Relaxed structures from a DFT study of H on P's site in In4AsP3 (P-43m)

They can include metastable forms and reference structures, such as a clean host or a free molecule. Learned potentials proposed many of the starting structures, and made any amorphous part.

A periodic cell (As6HIn24P17, charge +2), relaxed in r2SCAN+rVV10:
48
Lattice="-5.9341 -5.9341 5.9341 -5.9341 5.9341 5.9341 -5.9341 0 -11.8683" pbc="T T T"
In -7.517 1.359 -7.401
As -5.881 0 -5.959
P -8.906 2.975 -5.994
P -8.991 -2.976 -5.863
In -7.439 -1.512 -4.479
In -10.407 1.562 -4.423
In -10.493 -4.417 -4.306
H -11.713 -3.674 -3.07
P -5.937 -2.942 -3.002
P -2.982 0.023 -2.986
P -8.871 0.051 -3.047
P -11.909 3.006 -2.969
In -4.429 -1.49 -1.531
In -7.419 1.536 -1.517
In -13.423 1.566 -1.504
In -10.332 4.41 -1.536
In -10.071 -1.227 -1.272
P -8.869 -3.002 -0.004
As -11.931 0.015 -0.026
As -5.943 0.004 -0.023
P -8.909 2.953 -0.02
In -10.377 -4.395 1.523
In -13.421 -1.505 1.482
In -7.434 -1.482 1.505
In -10.371 1.519 1.496
In -4.505 1.536 1.516
In -7.481 4.446 1.478
P -11.9 -2.94 2.929
P -8.925 -0.003 2.941
P -3.004 -0.004 2.907
P -5.957 -2.943 2.967
P -14.854 0.015 2.95
P -5.978 3.006 2.963
In -7.446 -4.423 4.399
In -10.412 -1.483 4.385
In -4.425 -1.526 4.418
In -13.348 1.505 4.371
In -7.481 1.524 4.386
In -4.481 4.445 4.435
As -5.968 -5.901 5.95
P -8.967 -2.998 5.891
As -11.89 0.007 5.919
As -5.912 0.026 5.902
P -8.933 2.962 5.906
In -7.779 -1.204 7.143
In -10.425 1.553 7.413
In -7.475 4.417 7.389
P -8.975 0.053 8.932

A periodic cell (As6HIn24P17, charge +2), relaxed in HSE06:
48
Lattice="-5.9341 -5.9341 5.9341 -5.9341 5.9341 5.9341 -5.9341 0 -11.8683" pbc="T T T"
In -7.818 1.185 -7.107
P -8.855 -2.937 -5.95
As -5.846 0.028 -5.968
As -11.853 -0.002 -5.942
P -8.991 3.011 -5.889
As -11.873 -5.8 -5.793
In -7.362 -1.5 -4.457
In -10.417 1.51 -4.361
In -10.214 -4.338 -4.344
H -10.864 -2.978 -2.988
P -8.856 0 -3.034
P -2.98 0.001 -2.965
P -11.904 2.982 -2.953
P -5.965 2.951 -2.984
In -10.2 -1.598 -1.611
In -10.33 4.405 -1.557
In -4.43 -1.529 -1.531
In -13.352 1.487 -1.496
In -7.447 1.495 -1.5
As -11.824 -0.131 -0.138
P -8.854 -3.006 -0.013
As -5.928 -0.01 -0.016
P -8.913 2.957 -0.02
In -10.361 1.442 1.433
In -10.335 -4.382 1.532
In -13.343 -1.506 1.477
In -7.453 -1.48 1.487
In -1.516 -1.5 1.508
In -4.524 1.541 1.54
In -7.478 4.436 1.493
P -3.055 -0.03 2.938
P -11.838 2.928 2.916
P -5.996 -2.974 2.961
P -14.778 -0.01 2.972
P -8.923 -0.017 2.956
P -5.992 3.005 3.008
In -7.453 -4.445 4.432
In -4.477 -1.584 4.417
In -10.414 -1.511 4.383
In -13.311 1.489 4.424
In -7.492 1.508 4.42
In -4.536 4.479 4.491
P -8.979 -3.015 5.908
As -11.855 -0.019 5.946
P -8.912 2.975 5.948
In -7.835 -1.184 7.135
In -10.41 1.548 7.439
P -8.987 0.041 8.972

A periodic cell (As6HIn24P17, charge +1, net moment 1 μB), relaxed in HSE06:
48
Lattice="-5.9341 -5.9341 5.9341 -5.9341 5.9341 5.9341 -5.9341 0 -11.8683" pbc="T T T"
In -7.665 1.597 -7.515
As -5.942 0.147 -6.105
P -8.831 -2.935 -5.972
P -9.015 3.001 -5.903
As -11.91 -5.774 -5.759
As -11.961 -0.131 -5.803
In -7.359 -1.429 -4.535
In -10.176 -4.337 -4.356
In -10.435 1.475 -4.417
P -8.847 0.02 -3.055
H -10.715 -2.969 -3
P -2.99 0.001 -2.971
P -11.891 2.982 -2.969
P -5.941 2.955 -2.999
In -10.161 -1.593 -1.621
In -4.439 -1.53 -1.533
In -13.345 1.479 -1.522
In -7.453 1.524 -1.525
In -10.361 4.448 -1.546
As -11.817 -0.143 -0.15
P -8.845 -3.014 -0.008
As -5.977 -0.022 -0.032
P -8.925 2.973 -0.027
In -10.363 1.441 1.427
In -10.365 -4.426 1.478
In -13.355 -1.534 1.452
In -7.452 -1.506 1.513
In -1.554 -1.488 1.545
In -4.547 1.497 1.524
In -7.472 4.403 1.527
P -11.85 2.961 2.874
P -5.979 -2.977 2.988
P -14.758 -0.021 2.962
P -8.924 -0.015 2.963
P -3.088 -0.021 2.966
P -5.989 2.969 3.053
In -7.485 -4.424 4.446
In -10.401 -1.504 4.408
In -13.302 1.502 4.404
In -4.496 -1.536 4.477
In -7.482 1.448 4.492
In -4.558 4.513 4.539
P -9.01 -3.02 5.929
As -11.873 -0.022 5.956
P -8.92 2.973 5.954
In -10.399 1.525 7.448
In -7.699 -1.574 7.53
P -9.004 0.028 8.988

A periodic cell (As6HIn24P17), relaxed in HSE06:
48
Lattice="-5.9341 -5.9341 5.9341 -5.9341 5.9341 5.9341 -5.9341 0 -11.8683" pbc="T T T"
In -7.416 -1.442 -10.322
In -7.661 1.608 -7.491
In -10.365 -1.563 -7.356
As -5.875 0.19 -6.125
P -8.79 -2.956 -5.922
P -8.986 3.011 -5.867
As -11.913 -0.144 -5.763
As -11.801 -5.673 -5.655
In -7.315 -1.384 -4.558
In -10.378 1.474 -4.365
In -10.229 -4.026 -4.049
P -8.811 -0.004 -3.018
P -2.943 0.018 -2.957
H -13.182 -2.948 -2.91
P -14.901 0.049 -2.86
P -11.86 2.985 -2.945
In -10.216 -1.887 -1.914
In -10.291 4.478 -1.577
In -4.402 -1.539 -1.546
In -13.292 1.465 -1.461
In -7.421 1.519 -1.522
In -16.387 -1.367 -1.332
As -11.696 -0.229 -0.251
P -8.805 -2.972 -0.028
As -5.922 -0.011 -0.022
P -8.884 2.988 -0.023
In -13.293 -1.472 1.426
In -10.341 1.414 1.387
In -10.292 -4.381 1.476
In -7.421 -1.494 1.509
In -4.503 1.516 1.548
In -7.427 4.415 1.54
P -11.847 -2.964 2.935
P -14.721 0.023 2.926
P -11.817 2.958 2.855
P -5.95 -2.963 3.006
P -8.884 0.005 2.969
P -3.06 -0.023 2.99
P -5.941 2.997 3.091
In -10.362 -1.504 4.408
In -13.269 1.492 4.425
In -7.421 -4.439 4.496
In -7.431 1.445 4.518
P -8.973 -3.002 5.942
As -11.808 -0.011 5.976
P -8.865 2.998 5.968
In -10.349 1.555 7.475
In -7.675 -1.575 7.569

A periodic cell (As6HIn24P17, charge -1, net moment 1 μB), relaxed in HSE06:
48
Lattice="-5.9341 -5.9341 5.9341 -5.9341 5.9341 5.9341 -5.9341 0 -11.8683" pbc="T T T"
In -7.424 -1.428 -10.317
P -8.925 0.034 -8.843
In -7.489 1.687 -7.457
In -10.341 -1.517 -7.383
As -5.896 0.1 -6.021
P -8.823 -2.965 -5.93
P -8.994 2.998 -5.861
As -11.908 -0.072 -5.85
As -11.8 -5.697 -5.689
In -7.367 -1.439 -4.497
In -10.385 1.471 -4.372
In -10.326 -3.982 -4.077
H -13.079 -2.923 -2.958
P -8.882 -0.052 -2.974
P -14.863 0.013 -2.93
P -2.946 0 -2.949
P -11.872 2.981 -2.946
In -10.33 -1.936 -1.845
In -10.32 4.474 -1.555
In -4.418 -1.539 -1.527
In -13.331 1.462 -1.485
In -7.445 1.492 -1.534
In -16.35 -1.369 -1.364
As -11.75 -0.211 -0.213
P -8.833 -2.976 0
As -5.924 -0.001 -0.007
P -8.897 2.97 -0.027
In -13.36 -1.462 1.449
In -10.368 1.417 1.396
In -10.314 -4.409 1.496
In -7.421 -1.502 1.519
In -4.454 1.52 1.548
In -7.436 4.411 1.521
P -11.881 -2.966 2.926
P -14.795 0.053 2.928
P -11.838 2.935 2.897
P -5.933 -2.962 3.012
P -8.897 0.009 2.963
P -5.928 3.014 3.053
In -10.384 -1.51 4.394
In -13.32 1.485 4.436
In -7.427 -4.439 4.492
In -7.433 1.492 4.476
P -8.973 -2.984 5.907
As -11.829 -0.007 5.962
P -8.873 3 5.971
In -7.528 -1.622 7.51
In -10.348 1.536 7.477

A periodic cell (As6HIn24P17, charge +4), relaxed in HSE06:
48
Lattice="-5.9341 -5.9341 5.9341 -5.9341 5.9341 5.9341 -5.9341 0 -11.8683" pbc="T T T"
In -7.842 1.172 -7.16
P -8.827 -2.845 -6.041
P -9.053 3.01 -5.978
As -5.904 0.045 -5.946
In -9.984 -4.73 -4.969
In -7.39 -1.486 -4.407
In -10.445 1.527 -4.399
P -5.907 -2.902 -2.965
P -2.997 0.037 -2.979
P -8.89 0.057 -3.038
P -11.891 3.032 -3.022
P -5.959 2.987 -2.949
H -10.11 -4.865 -2.341
In -13.378 1.573 -1.641
In -7.35 -4.308 -1.474
In -4.422 -1.444 -1.496
In -7.461 1.54 -1.504
In -10.414 4.345 -1.477
In -10.031 -1.137 -1.186
As -0.111 0.022 -0.051
P -8.884 -2.95 0.041
As -5.969 0.028 -0.028
As -11.945 0.119 -0.007
P -8.924 2.972 -0.005
In -13.168 -1.773 1.226
In -10.364 -4.383 1.54
In -1.563 -1.495 1.493
In -7.441 -1.43 1.528
In -4.539 1.573 1.474
In -7.507 4.487 1.475
In -10.353 1.563 1.556
P -5.984 -2.948 2.924
P -3.075 0.009 2.877
P -6.032 2.996 2.914
P -8.921 0.035 2.966
P -14.994 0.21 3.115
In -4.57 4.451 4.323
In -7.49 -4.357 4.356
In -4.512 -1.522 4.351
In -10.414 -1.425 4.384
In -7.486 1.559 4.41
P -8.999 -2.973 5.866
As -11.9 0.024 5.928
As -5.923 0.03 5.892
P -8.927 3.001 5.92
In -7.836 -1.162 7.082
In -10.421 1.576 7.393
P -8.991 0.06 8.91

A periodic cell (As6HIn24P17, charge -2), relaxed in HSE06:
48
Lattice="-5.9341 -5.9341 5.9341 -5.9341 5.9341 5.9341 -5.9341 0 -11.8683" pbc="T T T"
In -7.418 -1.411 -10.372
In -7.527 1.892 -7.629
In -10.345 -1.46 -7.415
As -6.02 0.134 -6.113
P -8.851 -2.964 -5.999
P -9.044 3.003 -5.883
As -11.801 -5.721 -5.796
In -7.412 -1.447 -4.549
In -10.453 1.433 -4.447
In -10.482 -3.844 -4.166
In -13.289 -2.063 -4.148
P -14.77 -0.094 -3.01
P -8.92 -0.045 -3.009
P -2.981 -0.009 -3.009
P -11.883 2.985 -2.994
In -10.316 -1.817 -1.676
In -7.477 1.511 -1.581
In -10.37 4.509 -1.576
H -11.884 -2.921 -1.499
In -4.423 -1.531 -1.535
In -13.364 1.467 -1.544
In -16.349 -1.372 -1.443
As -11.784 -0.09 -0.136
P -8.92 2.996 -0.061
P -8.817 -3.004 0.027
As -5.959 0.004 -0.045
In -10.394 -4.446 1.428
In -13.431 -1.426 1.436
In -10.379 1.487 1.422
In -7.407 -1.514 1.518
In -4.453 1.526 1.466
In -7.436 4.403 1.489
P -11.91 -2.949 2.881
P -8.899 0.02 2.938
P -14.904 0.12 2.871
P -11.871 2.975 2.897
P -5.897 -2.977 2.972
P -2.986 0.065 2.966
P -5.938 2.978 3.011
In -7.45 -4.449 4.423
In -10.379 -1.518 4.363
In -13.365 1.474 4.386
In -7.411 1.443 4.487
P -8.949 -2.977 5.86
As -11.839 -0.005 5.919
P -8.872 2.985 5.942
As -6.065 -0.201 6.067
In -10.299 1.476 7.464

A periodic cell (As6HIn24P17, charge -4), relaxed in HSE06:
48
Lattice="-5.9341 -5.9341 5.9341 -5.9341 5.9341 5.9341 -5.9341 0 -11.8683" pbc="T T T"
In -7.409 -1.367 -10.358
P -8.876 0.108 -8.863
In -7.228 1.955 -7.661
In -10.327 -1.397 -7.403
P -8.873 -2.926 -5.953
As -6.026 0.106 -5.953
As -11.775 -5.829 -5.924
P -8.924 3.009 -5.929
As -11.95 -0.045 -5.837
In -7.48 -1.42 -4.423
In -10.363 1.521 -4.44
In -10.574 -3.979 -4.225
In -13.067 -1.987 -4.156
H -11.859 -4.67 -2.963
P -5.962 -2.941 -2.959
P -14.715 -0.037 -3.043
P -2.966 -0.005 -2.973
P -11.867 3.026 -2.975
P -9.015 -0.038 -2.903
In -10.663 -1.979 -1.786
In -7.51 1.526 -1.578
In -7.477 -4.415 -1.474
In -4.438 -1.5 -1.5
In -16.253 -1.419 -1.522
In -13.365 1.521 -1.504
In -10.395 4.568 -1.522
As -11.781 -0.043 -0.102
P -8.904 -2.927 0.029
As -5.974 0.036 -0.023
P -8.928 3.02 -0.028
In -10.366 -4.425 1.486
In -7.439 -1.503 1.529
In -13.407 -1.398 1.461
In -10.411 1.528 1.462
In -4.392 1.519 1.462
In -7.427 4.431 1.494
P -11.899 -2.925 2.925
P -14.862 0.108 2.915
P -5.902 -2.925 3.002
P -8.901 0.066 2.963
P -5.903 2.989 2.953
In -7.436 -4.427 4.44
In -10.362 -1.502 4.4
In -7.389 1.525 4.467
P -8.896 -2.927 5.895
As -11.83 0.036 5.947
P -8.874 3.016 5.954
In -10.293 1.522 7.505

A periodic cell (As6HIn24P17, charge -3, net moment 1 μB), relaxed in HSE06:
48
Lattice="-5.9341 -5.9341 5.9341 -5.9341 5.9341 5.9341 -5.9341 0 -11.8683" pbc="T T T"
In -7.424 -1.402 -10.362
In -7.402 1.809 -7.726
In -10.389 -1.443 -7.366
As -6.005 0.135 -6.013
P -8.923 3.009 -5.961
As -11.795 -5.796 -5.863
P -8.875 -2.922 -5.922
As -11.974 -0.08 -5.779
In -7.434 -1.397 -4.457
In -10.367 1.531 -4.459
In -10.396 -4.116 -4.15
In -13.187 -1.86 -3.981
H -11.863 -4.544 -2.969
P -5.947 -2.947 -2.996
P -14.801 0.034 -2.983
P -8.932 0.034 -2.959
P -2.967 0.021 -2.973
P -11.867 3.018 -2.974
In -10.545 -1.856 -1.954
In -7.466 1.556 -1.56
In -7.444 -4.413 -1.484
In -4.437 -1.498 -1.524
In -16.301 -1.396 -1.484
In -13.365 1.533 -1.485
In -10.377 4.531 -1.518
As -11.758 -0.077 -0.161
P -8.932 -2.912 -0.049
As -5.968 0.028 -0.027
P -8.914 3.012 -0.013
In -13.346 -1.445 1.421
In -10.399 1.493 1.444
In -10.351 -4.408 1.457
In -7.471 -1.504 1.491
In -4.423 1.526 1.472
In -7.429 4.436 1.518
P -11.851 -2.924 2.93
P -14.782 0.023 2.938
P -5.949 -2.923 2.994
P -8.9 0.048 2.963
P -3.022 0.024 2.981
P -5.919 2.985 2.988
In -10.329 -1.506 4.434
In -7.449 -4.409 4.468
In -7.399 1.491 4.485
P -8.887 3.01 5.938
P -8.865 -2.911 5.972
As -11.833 0.026 5.951
In -10.335 1.554 7.486

A periodic cell (As6HIn24P17, charge +3, net moment 1 μB), relaxed in HSE06:
48
Lattice="-5.9341 -5.9341 5.9341 -5.9341 5.9341 5.9341 -5.9341 0 -11.8683" pbc="T T T"
In -7.531 1.603 -7.566
P -8.834 -2.85 -6.045
As -5.991 0.12 -6.02
P -9.039 2.972 -6.003
In -10.045 -4.703 -4.941
In -7.411 -1.44 -4.452
In -10.436 1.504 -4.436
P -5.926 -2.883 -2.997
P -8.917 0.04 -3.025
P -2.998 0.033 -2.981
P -11.881 3.024 -3.028
P -5.942 2.976 -2.95
H -10.129 -4.85 -2.295
In -13.385 1.566 -1.645
In -7.373 -4.299 -1.495
In -4.433 -1.454 -1.502
In -7.477 1.538 -1.516
In -10.456 4.38 -1.451
In -10.102 -1.186 -1.218
As -0.142 0.011 -0.052
P -8.901 -2.949 0.037
As -5.987 0.022 -0.035
As -11.955 0.114 0.004
P -8.932 2.984 -0.01
In -13.179 -1.807 1.21
In -10.385 -4.43 1.501
In -7.44 -1.452 1.531
In -1.592 -1.488 1.52
In -4.523 1.531 1.475
In -7.493 4.458 1.502
In -10.352 1.56 1.554
P -5.952 -2.937 2.943
P -3.036 0.052 2.918
P -6.014 2.963 2.946
P -8.917 0.028 2.971
P -15.034 0.229 3.123
In -7.496 -4.346 4.357
In -4.487 -1.46 4.375
In -10.4 -1.425 4.411
In -4.556 4.45 4.362
In -7.481 1.519 4.454
P -8.998 -2.978 5.889
As -11.925 0.026 5.926
P -8.931 2.996 5.923
As -5.975 -0.042 5.967
In -7.699 -1.408 7.334
In -10.414 1.55 7.392
P -8.995 0.041 8.919

A periodic cell (As6HIn24P17, charge +2), relaxed in DD-RSH-CAM:
48
Lattice="-5.9341 -5.9341 5.9341 -5.9341 5.9341 5.9341 -5.9341 0 -11.8683" pbc="T T T"
In -7.793 1.216 -7.136
As -5.839 0.041 -5.981
P -8.857 -2.935 -5.942
As -11.847 -0.007 -5.934
P -8.988 3.01 -5.889
As -11.876 -5.804 -5.797
In -7.351 -1.493 -4.465
In -10.415 1.514 -4.354
In -10.233 -4.33 -4.34
H -10.879 -2.974 -2.991
P -8.859 -0.011 -3.035
P -2.98 0.002 -2.962
P -5.971 2.951 -2.986
P -11.91 2.983 -2.949
In -10.218 -1.607 -1.617
In -10.327 4.405 -1.563
In -4.43 -1.532 -1.531
In -13.358 1.487 -1.491
In -7.451 1.489 -1.503
As -11.827 -0.13 -0.139
P -8.855 -3.004 -0.018
As -5.927 -0.007 -0.015
P -8.913 2.953 -0.023
In -10.362 1.442 1.434
In -10.332 -4.377 1.534
In -13.346 -1.501 1.476
In -7.453 -1.479 1.483
In -1.519 -1.5 1.509
In -4.523 1.544 1.546
In -7.481 4.436 1.491
P -3.053 -0.027 2.943
P -11.842 2.925 2.917
P -6.003 -2.977 2.961
P -14.782 -0.002 2.968
P -8.923 -0.018 2.954
P -5.993 3.008 3.008
In -7.458 -4.443 4.436
In -4.477 -1.589 4.415
In -10.414 -1.515 4.381
In -13.31 1.483 4.43
In -7.487 1.501 4.419
In -4.532 4.478 4.492
P -8.981 -3.012 5.914
P -8.908 2.972 5.944
As -11.848 -0.023 5.952
In -7.808 -1.211 7.16
In -10.407 1.551 7.443
P -8.982 0.036 8.97

A periodic cell (As6HIn24P17, charge +1, net moment 1 μB), relaxed in DD-RSH-CAM:
48
Lattice="-5.9341 -5.9341 5.9341 -5.9341 5.9341 5.9341 -5.9341 0 -11.8683" pbc="T T T"
In -7.648 1.622 -7.54
As -5.947 0.158 -6.116
P -8.832 -2.936 -5.969
P -9.012 2.997 -5.909
As -11.91 -5.768 -5.751
As -11.967 -0.141 -5.792
In -7.356 -1.425 -4.54
In -10.435 1.475 -4.419
In -10.183 -4.325 -4.345
P -8.85 0.017 -3.056
H -10.73 -2.968 -2.999
P -2.989 0.002 -2.971
P -11.891 2.981 -2.97
P -5.942 2.956 -2.999
In -10.171 -1.605 -1.634
In -4.439 -1.532 -1.535
In -13.346 1.479 -1.522
In -7.457 1.525 -1.527
In -10.362 4.45 -1.547
As -11.817 -0.15 -0.157
P -8.849 -3.014 -0.011
As -5.977 -0.022 -0.033
P -8.927 2.974 -0.027
In -10.366 1.437 1.424
In -10.367 -4.427 1.478
In -13.357 -1.535 1.45
In -7.454 -1.508 1.512
In -1.555 -1.486 1.548
In -4.545 1.498 1.526
In -7.472 4.4 1.53
P -11.851 2.961 2.87
P -5.979 -2.976 2.988
P -14.759 -0.02 2.96
P -8.923 -0.012 2.963
P -3.083 -0.016 2.971
P -5.986 2.969 3.057
In -7.486 -4.422 4.446
In -10.399 -1.505 4.408
In -13.303 1.503 4.403
In -4.495 -1.535 4.479
In -7.478 1.445 4.495
In -4.558 4.517 4.543
P -9.005 -3.017 5.935
As -11.873 -0.023 5.958
P -8.918 2.974 5.953
In -10.395 1.525 7.45
In -7.682 -1.599 7.556
P -9 0.022 8.987

A periodic cell (As6HIn24P17), relaxed in DD-RSH-CAM:
48
Lattice="-5.9341 -5.9341 5.9341 -5.9341 5.9341 5.9341 -5.9341 0 -11.8683" pbc="T T T"
In -7.411 -1.439 -10.322
In -7.666 1.615 -7.491
In -10.362 -1.565 -7.346
As -5.878 0.193 -6.131
P -8.787 -2.968 -5.916
P -8.995 3.011 -5.862
As -11.917 -0.145 -5.762
As -11.791 -5.674 -5.649
In -7.316 -1.387 -4.558
In -10.379 1.468 -4.361
In -10.234 -4.026 -4.048
P -8.812 -0.011 -3.011
P -2.946 0.019 -2.956
H -13.173 -2.949 -2.924
P -14.902 0.055 -2.855
P -11.855 2.989 -2.946
In -10.232 -1.878 -1.908
In -10.287 4.483 -1.58
In -4.403 -1.542 -1.548
In -13.283 1.465 -1.462
In -7.42 1.523 -1.528
In -16.391 -1.366 -1.332
As -11.688 -0.225 -0.242
P -8.812 -2.961 -0.037
As -5.923 -0.012 -0.027
P -8.886 2.989 -0.026
In -13.291 -1.476 1.424
In -10.341 1.417 1.388
In -10.29 -4.382 1.468
In -7.42 -1.499 1.509
In -4.503 1.515 1.549
In -7.429 4.411 1.543
P -11.838 -2.964 2.93
P -14.722 0.025 2.913
P -11.822 2.956 2.854
P -5.946 -2.961 3.014
P -8.882 0.004 2.967
P -3.061 -0.025 2.992
P -5.941 2.994 3.094
In -10.357 -1.505 4.407
In -13.276 1.493 4.422
In -7.413 -4.446 4.498
In -7.434 1.447 4.519
P -8.967 -3.008 5.94
As -11.813 -0.013 5.974
P -8.866 3 5.972
In -10.353 1.555 7.476
In -7.68 -1.573 7.572

A periodic cell (As6HIn24P17, charge -1, net moment 1 μB), relaxed in DD-RSH-CAM:
48
Lattice="-5.9341 -5.9341 5.9341 -5.9341 5.9341 5.9341 -5.9341 0 -11.8683" pbc="T T T"
In -7.424 -1.427 -10.315
P -8.919 0.039 -8.837
In -7.478 1.698 -7.461
In -10.337 -1.518 -7.381
As -5.894 0.102 -6.026
P -8.825 -2.973 -5.926
P -8.994 2.996 -5.863
As -11.908 -0.075 -5.848
As -11.798 -5.696 -5.686
In -7.37 -1.436 -4.499
In -10.382 1.469 -4.369
In -10.344 -3.976 -4.078
H -13.072 -2.924 -2.957
P -8.889 -0.06 -2.966
P -14.857 0.007 -2.932
P -2.946 0 -2.949
P -11.872 2.981 -2.946
In -10.349 -1.943 -1.844
In -10.317 4.476 -1.56
In -4.42 -1.542 -1.53
In -13.33 1.461 -1.484
In -7.448 1.491 -1.536
In -16.35 -1.367 -1.363
As -11.746 -0.212 -0.215
P -8.836 -2.969 -0.003
As -5.923 0 -0.008
P -8.899 2.971 -0.028
In -13.362 -1.46 1.447
In -10.37 1.418 1.394
In -10.313 -4.406 1.496
In -7.421 -1.502 1.52
In -7.436 4.409 1.522
In -4.452 1.52 1.551
P -11.884 -2.966 2.924
P -14.801 0.06 2.917
P -11.842 2.934 2.894
P -5.931 -2.962 3.013
P -8.898 0.012 2.963
P -5.926 3.015 3.056
In -10.384 -1.512 4.393
In -13.324 1.485 4.434
In -7.426 -4.44 4.492
In -7.432 1.492 4.477
P -8.971 -2.984 5.908
As -11.828 -0.007 5.963
P -8.872 3.002 5.971
In -7.518 -1.631 7.514
In -10.345 1.536 7.48

A periodic cell (As6HIn24P17, charge +4), relaxed in DD-RSH-CAM:
48
Lattice="-5.9341 -5.9341 5.9341 -5.9341 5.9341 5.9341 -5.9341 0 -11.8683" pbc="T T T"
In -7.834 1.192 -7.172
P -8.825 -2.834 -6.042
As -5.897 0.056 -5.956
P -9.057 3.02 -5.979
In -9.981 -4.721 -4.965
In -7.383 -1.479 -4.412
In -10.442 1.53 -4.401
P -5.903 -2.899 -2.969
P -2.999 0.038 -2.979
P -8.894 0.051 -3.043
P -11.889 3.035 -3.023
P -5.966 2.99 -2.944
H -10.102 -4.881 -2.346
In -13.379 1.579 -1.641
In -7.347 -4.308 -1.478
In -4.419 -1.446 -1.495
In -7.467 1.535 -1.507
In -10.409 4.345 -1.479
In -10.049 -1.15 -1.199
P -8.889 -2.956 0.036
As -5.97 0.026 -0.03
As -0.115 0.031 -0.042
As -11.953 0.12 -0.007
P -8.923 2.967 -0.005
In -13.184 -1.76 1.24
In -10.368 -4.378 1.545
In -1.566 -1.495 1.494
In -7.445 -1.435 1.522
In -4.543 1.575 1.475
In -7.511 4.486 1.475
In -10.353 1.557 1.556
P -5.982 -2.949 2.92
P -3.074 0.016 2.873
P -6.037 2.996 2.918
P -8.919 0.03 2.966
P -14.982 0.202 3.111
In -4.511 -1.519 4.346
In -4.578 4.457 4.327
In -7.489 -4.356 4.354
In -10.411 -1.428 4.388
In -7.484 1.552 4.414
P -8.996 -2.978 5.869
As -11.9 0.023 5.929
As -5.919 0.023 5.898
P -8.925 2.997 5.921
In -7.824 -1.178 7.1
In -10.416 1.57 7.395
P -8.989 0.056 8.918

A periodic cell (As6HIn24P17, charge -2), relaxed in DD-RSH-CAM:
48
Lattice="-5.9341 -5.9341 5.9341 -5.9341 5.9341 5.9341 -5.9341 0 -11.8683" pbc="T T T"
In -7.417 -1.408 -10.37
In -7.524 1.893 -7.632
In -10.344 -1.462 -7.412
As -6.024 0.136 -6.119
P -8.855 -2.973 -5.995
P -9.045 2.999 -5.883
As -11.795 -5.717 -5.791
In -7.414 -1.447 -4.551
In -10.455 1.43 -4.446
In -10.49 -3.842 -4.161
In -13.281 -2.066 -4.144
P -14.763 -0.099 -3.017
P -8.921 -0.046 -3.007
P -2.982 -0.009 -3.01
P -11.884 2.984 -2.994
In -10.319 -1.82 -1.681
In -7.478 1.513 -1.583
In -10.369 4.51 -1.579
H -11.886 -2.922 -1.487
In -4.423 -1.533 -1.536
In -13.365 1.465 -1.546
In -16.345 -1.369 -1.443
As -11.781 -0.093 -0.141
P -8.921 2.998 -0.062
P -8.818 -3.002 0.026
As -5.959 0.005 -0.046
In -10.395 -4.445 1.427
In -13.433 -1.425 1.432
In -10.379 1.489 1.42
In -7.406 -1.515 1.52
In -4.45 1.528 1.467
In -7.435 4.4 1.491
P -11.911 -2.946 2.878
P -8.898 0.024 2.937
P -14.91 0.124 2.862
P -11.874 2.975 2.896
P -5.895 -2.978 2.974
P -2.986 0.065 2.971
P -5.934 2.978 3.014
In -7.45 -4.449 4.424
In -10.378 -1.517 4.361
In -13.368 1.473 4.383
In -7.41 1.443 4.489
P -8.943 -2.97 5.863
As -11.839 -0.003 5.92
P -8.87 2.987 5.943
As -6.072 -0.206 6.071
In -10.295 1.476 7.466

A periodic cell (As6HIn24P17, charge -4), relaxed in DD-RSH-CAM:
48
Lattice="-5.9341 -5.9341 5.9341 -5.9341 5.9341 5.9341 -5.9341 0 -11.8683" pbc="T T T"
In -7.408 -1.363 -10.354
P -8.871 0.114 -8.853
In -7.225 1.958 -7.66
In -10.325 -1.397 -7.399
P -8.874 -2.933 -5.953
As -6.033 0.109 -5.954
As -11.768 -5.827 -5.923
P -8.923 3.002 -5.93
As -11.957 -0.049 -5.832
In -7.486 -1.421 -4.421
In -10.363 1.517 -4.436
In -10.577 -3.976 -4.226
In -13.061 -1.99 -4.154
P -14.705 -0.044 -3.052
H -11.858 -4.692 -2.963
P -5.965 -2.941 -2.96
P -2.966 -0.005 -2.973
P -11.867 3.026 -2.975
P -9.024 -0.045 -2.893
In -10.669 -1.982 -1.788
In -7.514 1.526 -1.581
In -7.482 -4.414 -1.475
In -4.439 -1.502 -1.5
In -16.246 -1.419 -1.524
In -13.365 1.517 -1.507
In -10.396 4.573 -1.526
As -11.774 -0.047 -0.107
P -8.911 -2.918 0.024
As -5.976 0.038 -0.023
P -8.93 3.024 -0.032
In -10.366 -4.423 1.485
In -7.441 -1.503 1.531
In -13.409 -1.398 1.457
In -10.41 1.531 1.461
In -4.387 1.52 1.463
In -7.426 4.429 1.495
P -11.901 -2.924 2.923
P -14.867 0.114 2.906
P -5.9 -2.923 3.004
P -8.901 0.07 2.963
P -5.899 2.988 2.954
In -7.436 -4.425 4.44
In -10.36 -1.503 4.398
In -7.389 1.528 4.469
P -8.889 -2.919 5.9
As -11.829 0.038 5.947
P -8.872 3.02 5.958
In -10.289 1.523 7.508

A periodic cell (As6HIn24P17, charge -3, net moment 1 μB), relaxed in DD-RSH-CAM:
48
Lattice="-5.9341 -5.9341 5.9341 -5.9341 5.9341 5.9341 -5.9341 0 -11.8683" pbc="T T T"
In -7.423 -1.399 -10.359
In -7.397 1.815 -7.726
In -10.388 -1.444 -7.362
As -6.01 0.139 -6.014
P -8.923 3.004 -5.961
As -11.79 -5.792 -5.861
P -8.874 -2.927 -5.922
As -11.98 -0.084 -5.775
In -7.439 -1.396 -4.456
In -10.368 1.528 -4.457
In -10.402 -4.111 -4.151
In -13.178 -1.865 -3.98
H -11.862 -4.564 -2.969
P -5.951 -2.947 -2.997
P -14.793 0.027 -2.991
P -8.941 0.027 -2.951
P -2.966 0.021 -2.973
P -11.867 3.018 -2.974
In -10.554 -1.861 -1.955
In -7.47 1.558 -1.562
In -7.448 -4.412 -1.484
In -4.437 -1.5 -1.526
In -16.297 -1.395 -1.485
In -13.364 1.53 -1.487
In -10.379 4.535 -1.521
As -11.752 -0.081 -0.166
P -8.939 -2.905 -0.055
As -5.969 0.029 -0.028
P -8.917 3.015 -0.015
In -13.347 -1.446 1.417
In -10.4 1.495 1.443
In -10.351 -4.406 1.456
In -7.474 -1.505 1.491
In -4.418 1.527 1.472
In -7.428 4.434 1.519
P -11.852 -2.922 2.93
P -14.785 0.027 2.93
P -5.949 -2.921 2.994
P -3.019 0.028 2.989
P -8.9 0.05 2.963
P -5.916 2.985 2.99
In -10.327 -1.507 4.434
In -7.45 -4.407 4.469
In -7.399 1.492 4.486
P -8.884 3.013 5.94
P -8.858 -2.904 5.978
As -11.832 0.027 5.951
In -10.332 1.555 7.487
